Relaxed structures: La0.5Bi0.5Ga0.5Y0.5O3/SrHfO3 on KTaO3(001)

Each layer is strained to the substrate's lattice, and an alloy is one ordered cell. In a superlattice, the layers' middles were held while the interfaces relaxed.

A superlattice of the two layers (Bi6Ga6Hf13La5O72Sr13Y5), relaxed in r2SCAN:
120
Lattice="5.643 0 0 0 5.643 0 0.2762 0.1998 50.0502" pbc="T T T"
O 4.024 1.177 0.266
O 4.486 4.049 0.287
Bi 0.026 2.537 1.848
O 0.451 0.23 1.944
O 2.275 2.908 2.049
La 2.913 5.427 2.052
O 4.415 3.92 3.523
O 3.826 1.183 3.749
Ga 2.908 2.849 4.117
Y 5.664 5.632 4.14
O 1.9 4.493 4.44
O 1.291 1.788 4.677
O 3.546 2.721 6.116
La 2.827 0.265 6.175
Bi 0.154 3.019 6.236
O 5.172 5.541 6.327
O 1.094 1.726 7.817
O 1.738 4.703 7.923
Ga 0.1 0.077 8.307
Y 2.922 2.898 8.307
O 4.106 1.094 8.69
O 4.75 4.071 8.797
O 0.667 0.266 10.275
Bi 5.694 2.727 10.344
La 3.002 5.513 10.407
O 2.295 3.058 10.48
O 4.557 3.989 11.892
O 3.935 1.281 12.093
Y 0.151 0.115 12.46
Ga 2.972 2.937 12.46
O 2.009 4.593 12.827
O 1.387 1.884 13.029
O 3.649 2.815 14.441
La 2.942 0.361 14.514
Bi 0.25 3.146 14.577
O 5.277 5.607 14.646
O 1.184 1.808 16.123
O 1.829 4.782 16.229
Ga 0.19 0.158 16.614
Y 3.018 2.979 16.616
O 4.188 1.165 17.004
O 4.841 4.154 17.132
O 0.756 0.362 18.575
Bi 0.148 2.816 18.681
La 3.088 5.596 18.734
O 2.386 3.14 18.775
O 4.632 4.064 20.282
O 4.004 1.383 20.429
Y 0.238 0.214 20.753
Ga 3.021 3.016 20.783
O 2.003 4.607 21.13
O 1.426 1.981 21.3
Sr 3.031 0.438 22.817
Bi 0.316 3.251 22.79
O 3.683 2.975 22.866
O 5.501 5.663 22.945
O 1.398 1.966 24.555
O 1.997 4.772 24.773
Hf 3.156 3.082 24.927
Hf 0.253 0.247 24.951
O 4.214 1.356 25.192
O 4.807 4.192 25.282
Sr 3.091 0.191 27.047
O 0.542 0.327 27.038
O 2.855 2.997 27.02
Sr 0.307 3.005 27.08
O 4.225 4.73 28.989
Hf 0.307 0.205 29.122
O 4.829 1.924 29.059
Hf 3.091 3.015 29.115
O 1.357 4.096 29.203
O 2.047 1.267 29.26
O 0.189 0.206 31.214
Sr 3.143 0.17 31.223
Sr 0.257 3.012 31.218
O 3.184 3.072 31.212
Hf 0.276 0.207 33.308
O 4.168 1.278 33.326
O 1.347 1.958 33.29
Hf 3.098 3.028 33.308
O 4.849 4.099 33.326
O 2.027 4.779 33.29
O 0.305 0.206 35.401
Sr 3.09 0.206 35.401
Sr 0.284 3.027 35.401
O 3.069 3.027 35.401
Hf 0.276 0.205 37.493
O 2.027 1.276 37.511
O 4.849 1.956 37.476
Hf 3.098 3.027 37.493
O 1.347 4.097 37.511
O 4.168 4.777 37.476
O 0.247 0.204 39.586
Sr 3.105 0.204 39.586
Sr 0.268 3.026 39.586
O 3.126 3.026 39.586
Hf 0.279 0.213 41.702
O 4.171 1.285 41.725
O 1.342 1.965 41.655
Hf 3.093 3.033 41.685
O 4.842 4.107 41.728
O 2.029 4.784 41.659
O 0.368 0.205 43.805
Sr 3.072 0.231 43.794
O 3.006 3.015 43.791
Sr 0.299 3.056 43.793
O 4.855 1.976 45.809
O 4.167 4.791 45.806
Hf 0.265 0.227 45.935
Hf 3.107 3.043 45.874
O 2.012 1.31 45.995
O 1.372 4.132 45.979
Sr 3.129 0.232 47.993
O 3.308 3.02 47.985
Sr 5.884 3.089 47.98
O 5.709 5.819 48.019
O 1.361 1.896 49.847
O 1.94 4.739 49.861
Hf 3.055 3.024 50.019
Ga 0.331 5.829 49.992
